Relaxed structures from a DFT study of Bi at the Σ5 (210)[001] symmetric tilt grain boundary in fcc Cu

They can include metastable forms and reference structures, such as a clean host or a free molecule. Learned potentials proposed many of the starting structures, and made any amorphous part.

A periodic cell (BiCu179), relaxed in r2SCAN with the first 30 atoms held:
180
Lattice="10.727 0 0 3.5757 7.9954 0 0 0 24.6857" pbc="T T T"
Cu 2.682 3.903 0
Cu 6.257 3.903 0
Cu 9.833 3.903 0
Cu 4.47 7.901 0
Cu 8.045 7.901 0
Cu 11.621 7.901 0
Cu 4.47 2.358 1.133
Cu 8.045 2.358 1.133
Cu 11.621 2.358 1.133
Cu 6.257 6.355 1.133
Cu 9.833 6.355 1.133
Cu 13.409 6.355 1.133
Cu 2.682 0.771 1.672
Cu 6.257 0.771 1.672
Cu 9.833 0.771 1.672
Cu 4.47 4.769 1.672
Cu 8.045 4.769 1.672
Cu 11.621 4.769 1.672
Cu 2.682 0.771 23.013
Cu 6.257 0.771 23.013
Cu 9.833 0.771 23.013
Cu 4.47 4.769 23.013
Cu 8.045 4.769 23.013
Cu 11.621 4.769 23.013
Cu 4.47 2.358 23.553
Cu 8.045 2.358 23.553
Cu 11.621 2.358 23.553
Cu 6.257 6.355 23.553
Cu 9.833 6.355 23.553
Cu 13.409 6.355 23.553
Cu 2.683 3.205 2.548
Cu 6.257 3.204 2.549
Cu 9.832 3.205 2.549
Cu 4.47 7.199 2.555
Cu 8.045 7.199 2.553
Cu 11.621 7.199 2.552
Cu 0.892 1.561 3.388
Cu 4.471 1.56 3.388
Cu 8.045 1.562 3.387
Cu 2.684 5.558 3.394
Cu 6.256 5.559 3.394
Cu 9.832 5.558 3.393
Cu 4.471 3.976 4.139
Cu 8.043 3.977 4.138
Cu 11.621 3.975 4.136
Cu 6.257 7.971 4.141
Cu 9.835 7.971 4.136
Cu 13.406 7.971 4.136
Cu 2.684 2.376 4.936
Cu 6.26 2.378 4.94
Cu 9.828 2.376 4.938
Cu 8.043 6.372 4.949
Cu 11.623 6.368 4.946
Cu 4.468 6.369 4.953
Cu 0.887 0.765 5.744
Cu 4.476 0.768 5.747
Cu 8.044 0.767 5.746
Cu 2.682 4.757 5.763
Cu 6.256 4.767 5.764
Cu 9.832 4.762 5.756
Cu 4.475 3.167 6.529
Cu 8.043 3.17 6.527
Cu 11.617 3.159 6.521
Cu 6.255 7.162 6.533
Cu 9.84 7.158 6.523
Cu 13.403 7.155 6.524
Cu 2.68 1.565 7.309
Cu 6.269 1.564 7.329
Cu 9.822 1.561 7.324
Cu 11.622 5.538 7.34
Cu 8.05 5.56 7.344
Cu 4.461 5.548 7.354
Cu 9.832 3.954 8.143
Cu 11.623 7.948 8.127
Cu 4.448 7.957 8.117
Cu 8.063 7.96 8.118
Cu 2.675 3.935 8.158
Cu 6.262 3.961 8.153
Cu 4.486 2.369 8.895
Cu 8.05 2.376 8.904
Cu 11.598 2.372 8.895
Cu 13.377 6.345 8.902
Cu 6.252 6.372 8.902
Cu 9.866 6.358 8.898
Cu 2.675 0.789 9.647
Cu 6.301 0.742 9.725
Cu 9.796 0.739 9.716
Cu 8.058 4.744 9.736
Cu 4.459 4.703 9.754
Cu 11.614 4.712 9.763
Cu 4.386 7.144 10.493
Cu 8.119 7.165 10.493
Cu 2.673 3.158 10.641
Cu 6.306 3.169 10.616
Cu 9.794 3.198 10.626
Cu 11.627 7.156 10.635
Cu 0.787 1.623 11.176
Cu 4.562 1.629 11.175
Cu 8.06 1.57 11.204
Cu 6.257 5.513 11.177
Cu 2.674 5.554 11.204
Cu 9.835 5.589 11.204
Bi 2.676 0.025 12.342
Cu 6.295 0.013 12.343
Cu 4.481 4.002 12.343
Cu 8.054 4.027 12.343
Cu 11.599 4.018 12.342
Cu 13.379 7.981 12.34
Cu 0.789 1.624 13.511
Cu 4.561 1.629 13.511
Cu 8.061 1.571 13.48
Cu 6.26 5.515 13.512
Cu 2.675 5.553 13.481
Cu 9.836 5.591 13.481
Cu 2.672 3.158 14.043
Cu 11.629 7.156 14.047
Cu 6.306 3.169 14.067
Cu 9.795 3.198 14.057
Cu 4.386 7.144 14.191
Cu 8.12 7.166 14.193
Cu 4.459 4.704 14.931
Cu 11.613 4.713 14.922
Cu 6.302 0.742 14.958
Cu 9.796 0.74 14.969
Cu 2.674 0.789 15.039
Cu 8.06 4.744 14.951
Cu 4.487 2.371 15.791
Cu 8.05 2.378 15.779
Cu 11.596 2.373 15.791
Cu 13.376 6.346 15.784
Cu 6.252 6.375 15.784
Cu 9.867 6.36 15.787
Cu 2.675 3.935 16.525
Cu 6.263 3.962 16.529
Cu 9.832 3.954 16.543
Cu 11.623 7.948 16.556
Cu 4.446 7.957 16.569
Cu 8.065 7.961 16.566
Cu 4.461 5.549 17.33
Cu 11.622 5.538 17.346
Cu 8.052 5.562 17.341
Cu 2.68 1.567 17.376
Cu 6.27 1.565 17.355
Cu 9.821 1.562 17.362
Cu 4.476 3.167 18.155
Cu 8.043 3.172 18.157
Cu 11.616 3.159 18.165
Cu 6.255 7.165 18.153
Cu 9.841 7.159 18.163
Cu 13.402 7.155 18.162
Cu 0.887 0.765 18.942
Cu 4.476 0.769 18.937
Cu 8.044 0.766 18.939
Cu 2.682 4.755 18.923
Cu 6.257 4.767 18.919
Cu 9.833 4.762 18.93
Cu 2.683 2.374 19.748
Cu 6.26 2.378 19.744
Cu 9.828 2.376 19.748
Cu 4.469 6.368 19.732
Cu 8.044 6.373 19.736
Cu 11.622 6.366 19.741
Cu 4.471 3.974 20.545
Cu 8.044 3.978 20.547
Cu 6.257 7.973 20.544
Cu 11.621 3.974 20.55
Cu 9.835 7.972 20.55
Cu 13.407 7.97 20.551
Cu 0.894 1.56 21.298
Cu 4.472 1.559 21.298
Cu 8.044 1.56 21.299
Cu 2.684 5.554 21.292
Cu 6.257 5.558 21.291
Cu 9.832 5.558 21.294
Cu 2.683 3.202 22.136
Cu 6.258 3.205 22.135
Cu 9.832 3.204 22.137
Cu 4.471 7.199 22.131
Cu 8.044 7.2 22.133
Cu 11.621 7.198 22.134

A periodic cell (BiCu180), relaxed in r2SCAN with the first 30 atoms held:
181
Lattice="10.727 0 0 3.5757 7.9954 0 0 0 24.6857" pbc="T T T"
Cu 2.682 3.903 0
Cu 6.257 3.903 0
Cu 9.833 3.903 0
Cu 4.47 7.901 0
Cu 8.045 7.901 0
Cu 11.621 7.901 0
Cu 4.47 2.358 1.133
Cu 8.045 2.358 1.133
Cu 11.621 2.358 1.133
Cu 6.257 6.355 1.133
Cu 9.833 6.355 1.133
Cu 13.409 6.355 1.133
Cu 2.682 0.771 1.672
Cu 6.257 0.771 1.672
Cu 9.833 0.771 1.672
Cu 4.47 4.769 1.672
Cu 8.045 4.769 1.672
Cu 11.621 4.769 1.672
Cu 2.682 0.771 23.013
Cu 6.257 0.771 23.013
Cu 9.833 0.771 23.013
Cu 4.47 4.769 23.013
Cu 8.045 4.769 23.013
Cu 11.621 4.769 23.013
Cu 4.47 2.358 23.553
Cu 8.045 2.358 23.553
Cu 11.621 2.358 23.553
Cu 6.257 6.355 23.553
Cu 9.833 6.355 23.553
Cu 13.409 6.355 23.553
Cu 2.682 3.205 2.542
Cu 6.259 3.205 2.54
Cu 9.831 3.204 2.541
Cu 4.471 7.198 2.544
Cu 11.62 7.196 2.545
Cu 8.045 7.196 2.551
Cu 0.892 1.559 3.378
Cu 4.47 1.56 3.376
Cu 8.046 1.555 3.376
Cu 2.682 5.552 3.384
Cu 6.263 5.553 3.391
Cu 9.828 5.553 3.388
Cu 4.475 3.968 4.129
Cu 8.045 3.97 4.131
Cu 11.615 3.971 4.126
Cu 6.256 7.966 4.123
Cu 9.834 7.964 4.128
Cu 13.409 7.965 4.119
Cu 2.677 2.372 4.921
Cu 6.266 2.37 4.92
Cu 9.828 2.372 4.921
Cu 4.472 6.359 4.928
Cu 11.617 6.362 4.929
Cu 8.046 6.359 4.952
Cu 0.887 0.759 5.72
Cu 4.469 0.761 5.71
Cu 8.052 0.759 5.726
Cu 2.68 4.747 5.731
Cu 6.265 4.744 5.76
Cu 9.825 4.758 5.756
Cu 4.478 3.14 6.508
Cu 8.052 3.161 6.522
Cu 11.607 3.158 6.504
Cu 6.25 7.141 6.497
Cu 13.41 7.147 6.493
Cu 9.839 7.15 6.513
Cu 2.666 1.545 7.282
Cu 6.27 1.559 7.289
Cu 9.836 1.56 7.301
Cu 4.464 5.517 7.302
Cu 11.629 5.546 7.312
Cu 8.036 5.534 7.373
Cu 8.03 7.955 8.039
Cu 2.681 3.915 8.089
Cu 4.462 7.931 8.076
Cu 11.647 7.953 8.094
Cu 6.257 3.918 8.17
Cu 9.832 3.956 8.152
Cu 4.448 2.327 8.877
Cu 8.066 2.375 8.895
Cu 11.623 2.355 8.871
Cu 6.189 6.32 8.866
Cu 13.443 6.334 8.86
Cu 9.855 6.354 8.883
Cu 6.268 0.767 9.621
Cu 2.619 0.731 9.661
Cu 9.89 0.734 9.674
Cu 4.413 4.658 9.699
Cu 11.683 4.714 9.678
Cu 8.034 4.709 9.835
Cu 7.954 7.186 10.31
Cu 11.734 7.147 10.464
Cu 6.237 3.102 10.637
Cu 9.917 3.139 10.581
Cu 2.637 3.152 10.584
Cu 4.432 7.154 10.564
Cu 0.916 1.535 11.2
Cu 4.337 1.572 11.169
Cu 8.189 1.57 11.154
Cu 6.072 5.494 11.166
Cu 9.991 5.472 11.154
Cu 2.695 5.551 11.197
Bi 6.295 0.066 12.342
Cu 8.123 3.73 12.347
Cu 4.384 3.92 12.343
Cu 11.689 3.947 12.345
Cu 8.005 6.065 12.338
Cu 6.19 7.91 12.34
Cu 13.48 7.958 12.343
Cu 0.918 1.533 13.484
Cu 4.339 1.571 13.519
Cu 8.187 1.567 13.534
Cu 2.695 5.55 13.488
Cu 6.076 5.492 13.52
Cu 9.985 5.471 13.536
Cu 2.638 3.15 14.1
Cu 6.236 3.101 14.051
Cu 9.916 3.135 14.104
Cu 4.433 7.151 14.116
Cu 11.733 7.145 14.221
Cu 7.954 7.18 14.373
Cu 8.034 4.707 14.856
Cu 2.618 0.728 15.023
Cu 9.891 0.731 15.008
Cu 4.414 4.657 14.986
Cu 11.683 4.712 15.008
Cu 6.267 0.765 15.065
Cu 4.447 2.326 15.81
Cu 8.066 2.374 15.792
Cu 11.624 2.353 15.813
Cu 6.189 6.318 15.82
Cu 13.444 6.333 15.824
Cu 9.854 6.355 15.805
Cu 6.257 3.916 16.517
Cu 9.832 3.955 16.531
Cu 2.68 3.914 16.596
Cu 4.462 7.93 16.607
Cu 8.027 7.952 16.646
Cu 11.648 7.952 16.59
Cu 8.036 5.533 17.314
Cu 2.666 1.544 17.403
Cu 6.27 1.558 17.396
Cu 9.837 1.559 17.382
Cu 4.464 5.515 17.385
Cu 11.631 5.546 17.373
Cu 4.476 3.139 18.179
Cu 8.052 3.159 18.163
Cu 11.607 3.159 18.181
Cu 6.248 7.139 18.19
Cu 13.412 7.146 18.193
Cu 9.839 7.151 18.173
Cu 6.265 4.741 18.927
Cu 9.825 4.756 18.927
Cu 0.886 0.758 18.966
Cu 4.47 0.759 18.976
Cu 8.052 0.759 18.958
Cu 2.681 4.746 18.956
Cu 8.046 6.358 19.734
Cu 2.677 2.37 19.765
Cu 6.266 2.367 19.764
Cu 9.828 2.371 19.763
Cu 4.471 6.356 19.759
Cu 11.618 6.362 19.756
Cu 4.475 3.966 20.558
Cu 8.046 3.967 20.553
Cu 11.615 3.972 20.559
Cu 6.257 7.965 20.564
Cu 9.834 7.965 20.558
Cu 13.408 7.965 20.567
Cu 0.892 1.557 21.308
Cu 4.472 1.558 21.31
Cu 8.047 1.554 21.309
Cu 6.263 5.55 21.295
Cu 2.681 5.551 21.303
Cu 9.829 5.552 21.296
Cu 2.682 3.202 22.143
Cu 6.26 3.201 22.144
Cu 9.831 3.204 22.144
Cu 4.471 7.197 22.142
Cu 8.046 7.196 22.135
Cu 11.619 7.196 22.142

A periodic cell (BiCu179), relaxed in r2SCAN with the first 30 atoms held:
180
Lattice="10.727 0 0 3.5757 7.9954 0 0 0 24.6857" pbc="T T T"
Cu 2.682 3.903 0
Cu 6.257 3.903 0
Cu 9.833 3.903 0
Cu 4.47 7.901 0
Cu 8.045 7.901 0
Cu 11.621 7.901 0
Cu 4.47 2.358 1.133
Cu 8.045 2.358 1.133
Cu 11.621 2.358 1.133
Cu 6.257 6.355 1.133
Cu 9.833 6.355 1.133
Cu 13.409 6.355 1.133
Cu 2.682 0.771 1.672
Cu 6.257 0.771 1.672
Cu 9.833 0.771 1.672
Cu 4.47 4.769 1.672
Cu 8.045 4.769 1.672
Cu 11.621 4.769 1.672
Cu 2.682 0.771 23.013
Cu 6.257 0.771 23.013
Cu 9.833 0.771 23.013
Cu 4.47 4.769 23.013
Cu 8.045 4.769 23.013
Cu 11.621 4.769 23.013
Cu 4.47 2.358 23.553
Cu 8.045 2.358 23.553
Cu 11.621 2.358 23.553
Cu 6.257 6.355 23.553
Cu 9.833 6.355 23.553
Cu 13.409 6.355 23.553
Cu 2.681 3.193 2.552
Cu 6.259 3.194 2.554
Cu 9.833 3.193 2.555
Cu 4.469 7.191 2.552
Cu 8.046 7.191 2.552
Cu 11.622 7.191 2.552
Cu 0.89 1.546 3.391
Cu 4.472 1.548 3.389
Cu 8.047 1.545 3.394
Cu 2.681 5.542 3.389
Cu 6.258 5.543 3.391
Cu 9.835 5.544 3.393
Cu 4.47 3.953 4.137
Cu 8.047 3.952 4.146
Cu 11.62 3.951 4.144
Cu 6.256 7.952 4.133
Cu 9.837 7.951 4.136
Cu 13.408 7.951 4.141
Cu 2.68 2.349 4.942
Cu 6.262 2.346 4.947
Cu 4.466 6.344 4.943
Cu 8.047 6.344 4.945
Cu 11.626 6.343 4.947
Cu 9.832 2.343 4.955
Cu 4.472 0.731 5.74
Cu 0.889 0.733 5.754
Cu 8.049 0.728 5.764
Cu 2.682 4.73 5.757
Cu 6.257 4.727 5.753
Cu 9.835 4.728 5.757
Cu 4.473 3.127 6.524
Cu 8.047 3.118 6.543
Cu 11.619 3.124 6.541
Cu 6.252 7.121 6.518
Cu 9.84 7.119 6.522
Cu 13.409 7.123 6.534
Cu 2.692 1.52 7.313
Cu 6.249 1.507 7.331
Cu 4.474 5.51 7.333
Cu 8.043 5.504 7.326
Cu 11.623 5.512 7.341
Cu 9.832 1.511 7.362
Cu 6.257 3.905 8.147
Cu 9.83 3.902 8.15
Cu 4.48 7.912 8.14
Cu 8.042 7.889 8.104
Cu 2.689 3.909 8.151
Cu 11.615 7.9 8.166
Cu 4.476 2.329 8.901
Cu 7.995 2.298 8.915
Cu 11.664 2.314 8.907
Cu 6.255 6.316 8.893
Cu 9.82 6.309 8.89
Cu 13.429 6.312 8.897
Cu 6.183 0.646 9.716
Cu 2.74 0.692 9.671
Cu 4.485 4.684 9.737
Cu 8.011 4.73 9.728
Cu 11.647 4.737 9.737
Cu 9.847 0.626 9.751
Cu 6.24 3.131 10.647
Cu 2.7 3.167 10.642
Cu 4.513 7.096 10.588
Cu 7.978 7.146 10.62
Cu 11.651 7.078 10.625
Bi 9.837 3.058 11.102
Cu 1.101 1.386 11.197
Cu 7.862 1.363 11.197
Cu 4.446 1.558 11.2
Cu 6.235 5.541 11.21
Cu 2.746 5.573 11.202
Cu 9.79 5.722 11.221
Cu 9.869 0.014 12.334
Cu 4.475 4.021 12.348
Cu 6.171 0.011 12.376
Cu 6.308 7.989 12.376
Cu 7.867 4.201 12.5
Cu 11.793 4.257 12.478
Cu 4.461 1.626 13.479
Cu 0.916 1.707 13.465
Cu 8.019 1.675 13.467
Cu 2.77 5.69 13.493
Cu 6.174 5.666 13.502
Cu 9.823 5.652 13.511
Cu 11.633 7.238 13.998
Cu 6.208 3.232 14.092
Cu 2.723 3.255 14.08
Cu 9.827 3.267 14.107
Cu 8.02 7.205 14.076
Cu 4.478 7.301 14.069
Cu 2.682 0.814 14.928
Cu 6.254 0.782 14.911
Cu 9.826 0.82 14.896
Cu 11.653 4.831 14.944
Cu 4.466 4.813 14.977
Cu 8.008 4.814 14.959
Cu 4.467 2.426 15.771
Cu 8.032 2.437 15.758
Cu 11.625 2.447 15.758
Cu 6.239 6.445 15.785
Cu 9.837 6.431 15.774
Cu 13.415 6.454 15.771
Cu 0.888 0.034 16.527
Cu 4.468 0.012 16.524
Cu 8.046 0.016 16.502
Cu 2.684 4.016 16.543
Cu 6.246 4.014 16.548
Cu 9.833 4.024 16.526
Cu 2.68 1.612 17.331
Cu 6.258 1.605 17.322
Cu 9.828 1.616 17.316
Cu 8.04 5.615 17.34
Cu 11.626 5.615 17.338
Cu 4.463 5.62 17.353
Cu 8.045 3.212 18.141
Cu 11.618 3.213 18.143
Cu 9.835 7.21 18.144
Cu 13.405 7.217 18.146
Cu 4.468 3.209 18.151
Cu 6.254 7.215 18.154
Cu 0.889 0.809 18.917
Cu 4.471 0.806 18.914
Cu 8.044 0.806 18.909
Cu 2.68 4.805 18.926
Cu 6.256 4.806 18.926
Cu 9.832 4.806 18.917
Cu 2.679 2.405 19.73
Cu 6.258 2.405 19.727
Cu 9.831 2.407 19.726
Cu 4.466 6.409 19.739
Cu 8.045 6.407 19.734
Cu 11.62 6.405 19.733
Cu 2.682 0.006 20.542
Cu 6.258 0.003 20.539
Cu 9.83 0.004 20.541
Cu 4.469 4 20.542
Cu 8.046 4.001 20.538
Cu 11.619 4 20.54
Cu 0.891 1.578 21.289
Cu 4.471 1.579 21.287
Cu 8.045 1.578 21.286
Cu 2.68 5.576 21.292
Cu 6.258 5.577 21.291
Cu 9.834 5.575 21.289
Cu 2.682 3.212 22.13
Cu 6.258 3.212 22.129
Cu 9.832 3.212 22.129
Cu 4.469 7.212 22.134
Cu 8.046 7.211 22.132
Cu 11.62 7.211 22.132

A periodic cell (BiCu179), relaxed in r2SCAN with the first 30 atoms held:
180
Lattice="10.727 0 0 3.5757 7.9954 0 0 0 24.6857" pbc="T T T"
Cu 2.682 3.903 0
Cu 6.257 3.903 0
Cu 9.833 3.903 0
Cu 4.47 7.901 0
Cu 8.045 7.901 0
Cu 11.621 7.901 0
Cu 4.47 2.358 1.133
Cu 8.045 2.358 1.133
Cu 11.621 2.358 1.133
Cu 6.257 6.355 1.133
Cu 9.833 6.355 1.133
Cu 13.409 6.355 1.133
Cu 2.682 0.771 1.672
Cu 6.257 0.771 1.672
Cu 9.833 0.771 1.672
Cu 4.47 4.769 1.672
Cu 8.045 4.769 1.672
Cu 11.621 4.769 1.672
Cu 2.682 0.771 23.013
Cu 6.257 0.771 23.013
Cu 9.833 0.771 23.013
Cu 4.47 4.769 23.013
Cu 8.045 4.769 23.013
Cu 11.621 4.769 23.013
Cu 4.47 2.358 23.553
Cu 8.045 2.358 23.553
Cu 11.621 2.358 23.553
Cu 6.257 6.355 23.553
Cu 9.833 6.355 23.553
Cu 13.409 6.355 23.553
Cu 2.683 3.207 2.549
Cu 6.258 3.208 2.549
Cu 9.832 3.207 2.55
Cu 4.468 7.207 2.551
Cu 8.045 7.205 2.55
Cu 11.623 7.204 2.553
Cu 0.892 1.567 3.394
Cu 4.472 1.566 3.389
Cu 8.045 1.567 3.39
Cu 2.683 5.567 3.39
Cu 6.256 5.568 3.389
Cu 9.834 5.567 3.39
Cu 4.472 3.987 4.135
Cu 8.042 3.986 4.134
Cu 11.622 3.985 4.134
Cu 6.256 7.984 4.141
Cu 9.837 7.98 4.139
Cu 13.406 7.981 4.145
Cu 2.687 2.387 4.941
Cu 6.259 2.386 4.941
Cu 9.827 2.385 4.943
Cu 4.468 6.39 4.948
Cu 8.046 6.387 4.941
Cu 11.622 6.379 4.951
Cu 6.257 4.784 5.748
Cu 9.829 4.777 5.747
Cu 0.888 0.782 5.762
Cu 4.477 0.779 5.752
Cu 8.043 0.774 5.757
Cu 2.686 4.782 5.752
Cu 4.479 3.183 6.521
Cu 8.038 3.181 6.521
Cu 11.62 3.185 6.51
Cu 6.26 7.187 6.53
Cu 9.837 7.17 6.532
Cu 13.402 7.174 6.542
Cu 2.696 1.585 7.328
Cu 6.263 1.572 7.336
Cu 9.813 1.577 7.339
Cu 4.478 5.582 7.334
Cu 8.041 5.583 7.325
Cu 11.616 5.563 7.348
Cu 2.699 3.989 8.131
Cu 6.264 3.983 8.128
Cu 9.81 3.987 8.126
Cu 4.466 7.976 8.141
Cu 8.065 7.977 8.138
Cu 11.604 7.957 8.159
Cu 11.613 2.426 8.835
Cu 4.51 2.402 8.903
Cu 8.015 2.39 8.908
Cu 6.269 6.412 8.904
Cu 9.822 6.383 8.918
Cu 13.408 6.379 8.917
Cu 9.779 0.733 9.722
Cu 2.734 0.781 9.696
Cu 4.529 4.795 9.727
Cu 7.998 4.8 9.717
Cu 6.256 0.75 9.765
Cu 11.61 4.785 9.759
Cu 2.819 3.31 10.547
Cu 6.269 3.2 10.637
Cu 9.688 3.298 10.55
Cu 4.507 7.158 10.589
Cu 8.029 7.223 10.615
Cu 11.601 7.17 10.664
Cu 4.484 1.621 11.217
Cu 8.028 1.585 11.216
Cu 2.728 5.641 11.213
Cu 6.279 5.604 11.224
Cu 9.763 5.646 11.215
Bi 0.897 1.745 11.401
Cu 6.227 0.03 12.356
Cu 4.493 4.028 12.362
Cu 8.031 3.991 12.361
Cu 11.606 4.342 12.36
Cu 6.38 7.882 12.436
Cu 13.308 7.887 12.436
Cu 8.039 1.529 13.497
Cu 4.466 1.558 13.5
Cu 2.704 5.538 13.507
Cu 6.291 5.521 13.503
Cu 9.77 5.532 13.499
Cu 0.886 1.414 13.81
Cu 6.264 3.121 14.044
Cu 2.662 3.135 14.074
Cu 9.835 3.124 14.078
Cu 4.493 7.053 14.105
Cu 8.068 7.134 14.103
Cu 11.569 7.093 14.05
Cu 6.256 0.702 14.948
Cu 4.483 4.672 14.937
Cu 11.605 4.698 14.94
Cu 2.758 0.685 15.014
Cu 9.744 0.656 14.999
Cu 8.041 4.678 14.958
Cu 4.484 2.337 15.787
Cu 8.031 2.331 15.783
Cu 6.273 6.323 15.788
Cu 9.824 6.323 15.785
Cu 13.396 6.318 15.784
Cu 11.615 2.383 15.891
Cu 2.693 3.929 16.543
Cu 6.257 3.919 16.54
Cu 4.467 7.935 16.517
Cu 9.816 3.925 16.556
Cu 8.072 7.913 16.575
Cu 11.587 7.9 16.561
Cu 4.473 5.535 17.335
Cu 11.616 5.515 17.347
Cu 2.698 1.539 17.372
Cu 6.258 1.531 17.357
Cu 9.811 1.53 17.365
Cu 8.043 5.523 17.355
Cu 13.408 7.138 18.146
Cu 4.476 3.146 18.162
Cu 8.036 3.139 18.164
Cu 11.62 3.153 18.2
Cu 6.254 7.144 18.151
Cu 9.833 7.125 18.176
Cu 0.891 0.748 18.922
Cu 4.476 0.745 18.943
Cu 8.038 0.739 18.939
Cu 2.688 4.746 18.93
Cu 6.254 4.747 18.929
Cu 9.826 4.74 18.94
Cu 6.256 2.358 19.748
Cu 9.827 2.357 19.749
Cu 11.626 6.348 19.741
Cu 4.47 6.358 19.733
Cu 8.037 6.354 19.744
Cu 2.687 2.36 19.75
Cu 4.471 3.963 20.549
Cu 6.255 7.962 20.544
Cu 13.409 7.958 20.543
Cu 8.04 3.962 20.552
Cu 11.622 3.965 20.561
Cu 9.833 7.956 20.555
Cu 8.044 1.548 21.299
Cu 0.893 1.551 21.294
Cu 4.47 1.55 21.3
Cu 2.688 5.548 21.296
Cu 6.253 5.55 21.295
Cu 9.831 5.549 21.295
Cu 2.683 3.198 22.137
Cu 6.257 3.198 22.137
Cu 9.832 3.198 22.136
Cu 4.47 7.196 22.131
Cu 8.042 7.194 22.135
Cu 11.623 7.192 22.134

A periodic cell (BiCu179), relaxed in r2SCAN with the first 30 atoms held:
180
Lattice="10.727 0 0 3.5757 7.9954 0 0 0 24.6857" pbc="T T T"
Cu 2.682 3.903 0
Cu 6.257 3.903 0
Cu 9.833 3.903 0
Cu 4.47 7.901 0
Cu 8.045 7.901 0
Cu 11.621 7.901 0
Cu 4.47 2.358 1.133
Cu 8.045 2.358 1.133
Cu 11.621 2.358 1.133
Cu 6.257 6.355 1.133
Cu 9.833 6.355 1.133
Cu 13.409 6.355 1.133
Cu 2.682 0.771 1.672
Cu 6.257 0.771 1.672
Cu 9.833 0.771 1.672
Cu 4.47 4.769 1.672
Cu 8.045 4.769 1.672
Cu 11.621 4.769 1.672
Cu 2.682 0.771 23.013
Cu 6.257 0.771 23.013
Cu 9.833 0.771 23.013
Cu 4.47 4.769 23.013
Cu 8.045 4.769 23.013
Cu 11.621 4.769 23.013
Cu 4.47 2.358 23.553
Cu 8.045 2.358 23.553
Cu 11.621 2.358 23.553
Cu 6.257 6.355 23.553
Cu 9.833 6.355 23.553
Cu 13.409 6.355 23.553
Cu 6.257 3.207 2.55
Cu 9.833 3.204 2.549
Cu 2.683 3.203 2.55
Cu 4.468 7.198 2.557
Cu 8.045 7.2 2.554
Cu 11.623 7.2 2.552
Cu 0.892 1.559 3.39
Cu 4.472 1.56 3.39
Cu 8.045 1.563 3.388
Cu 2.682 5.556 3.395
Cu 6.253 5.562 3.395
Cu 9.837 5.559 3.39
Cu 4.468 3.975 4.144
Cu 8.044 3.981 4.135
Cu 11.623 3.97 4.138
Cu 6.254 7.97 4.144
Cu 9.838 7.971 4.138
Cu 13.407 7.971 4.139
Cu 2.681 2.372 4.938
Cu 6.26 2.379 4.94
Cu 9.831 2.377 4.94
Cu 8.048 6.373 4.947
Cu 11.626 6.365 4.948
Cu 4.46 6.367 4.958
Cu 8.047 0.77 5.749
Cu 9.841 4.764 5.75
Cu 0.881 0.768 5.756
Cu 4.479 0.765 5.751
Cu 2.675 4.751 5.768
Cu 6.253 4.769 5.759
Cu 4.473 3.164 6.537
Cu 8.048 3.175 6.518
Cu 11.615 3.166 6.539
Cu 6.249 7.161 6.53
Cu 9.857 7.16 6.528
Cu 13.391 7.153 6.536
Cu 2.683 1.582 7.304
Cu 6.276 1.576 7.335
Cu 9.812 1.572 7.337
Cu 8.064 5.574 7.329
Cu 4.441 5.539 7.359
Cu 11.624 5.555 7.357
Cu 6.289 3.987 8.138
Cu 9.812 3.999 8.136
Cu 4.398 7.936 8.123
Cu 8.112 7.945 8.112
Cu 11.624 7.97 8.148
Cu 2.678 3.953 8.191
Cu 8.051 2.417 8.914
Cu 11.523 2.42 8.918
Cu 4.565 2.468 8.93
Cu 6.235 6.304 8.874
Cu 9.861 6.406 8.947
Cu 13.39 6.376 8.954
Cu 6.293 0.789 9.746
Cu 11.614 4.731 9.747
Cu 9.784 0.756 9.762
Cu 4.443 4.793 9.825
Cu 8.083 4.873 9.758
Bi 2.708 0.737 9.953
Cu 6.37 3.344 10.601
Cu 9.741 3.263 10.603
Cu 11.598 7.243 10.639
Cu 2.681 3.274 10.811
Cu 4.312 7.146 10.886
Cu 8.235 7.185 10.916
Cu 8.024 1.656 11.237
Cu 6.284 5.69 11.226
Cu 11.374 1.721 11.305
Cu 4.759 1.799 11.318
Cu 2.544 5.615 11.255
Cu 9.942 5.585 11.251
Cu 6.361 0.078 12.441
Cu 9.732 0.062 12.42
Cu 11.58 4.025 12.404
Cu 4.496 4.14 12.365
Cu 8.069 4.1 12.366
Cu 6.249 7.954 12.575
Cu 0.902 1.549 13.545
Cu 4.452 1.538 13.54
Cu 8.053 1.615 13.519
Cu 2.663 5.571 13.514
Cu 6.265 5.574 13.507
Cu 9.847 5.585 13.517
Cu 2.689 3.16 14.024
Cu 6.239 3.165 14.021
Cu 9.842 3.168 14.059
Cu 4.432 7.145 14.071
Cu 8.078 7.151 14.075
Cu 11.624 7.171 14.105
Cu 4.465 4.73 14.935
Cu 8.048 4.721 14.933
Cu 11.623 4.728 14.95
Cu 2.678 0.735 14.993
Cu 6.271 0.749 14.963
Cu 9.822 0.745 14.965
Cu 4.469 2.378 15.785
Cu 8.043 2.381 15.788
Cu 11.623 2.379 15.792
Cu 6.258 6.368 15.776
Cu 9.836 6.371 15.789
Cu 13.405 6.37 15.788
Cu 2.684 3.954 16.526
Cu 6.255 3.956 16.52
Cu 9.833 3.956 16.534
Cu 4.462 7.953 16.541
Cu 8.053 7.954 16.54
Cu 11.62 7.956 16.555
Cu 6.257 1.565 17.349
Cu 4.471 5.556 17.337
Cu 8.044 5.555 17.335
Cu 11.622 5.557 17.344
Cu 2.683 1.565 17.355
Cu 9.832 1.565 17.351
Cu 6.258 7.166 18.147
Cu 4.471 3.17 18.153
Cu 8.043 3.17 18.155
Cu 11.622 3.169 18.157
Cu 9.833 7.164 18.159
Cu 13.409 7.164 18.159
Cu 0.894 0.769 18.928
Cu 4.471 0.768 18.928
Cu 8.044 0.77 18.932
Cu 2.683 4.765 18.922
Cu 6.258 4.765 18.919
Cu 9.832 4.766 18.923
Cu 2.684 2.378 19.74
Cu 6.256 2.377 19.74
Cu 9.832 2.377 19.74
Cu 4.471 6.373 19.734
Cu 8.043 6.372 19.734
Cu 11.621 6.372 19.739
Cu 4.471 3.977 20.545
Cu 8.044 3.977 20.545
Cu 11.621 3.977 20.544
Cu 6.258 7.974 20.542
Cu 9.833 7.974 20.547
Cu 13.409 7.974 20.546
Cu 0.895 1.561 21.293
Cu 4.47 1.56 21.294
Cu 8.045 1.561 21.295
Cu 2.684 5.559 21.291
Cu 6.258 5.558 21.291
Cu 9.832 5.558 21.292
Cu 2.682 3.204 22.133
Cu 6.258 3.204 22.133
Cu 9.833 3.204 22.134
Cu 4.47 7.201 22.133
Cu 8.044 7.2 22.132
Cu 11.621 7.2 22.133
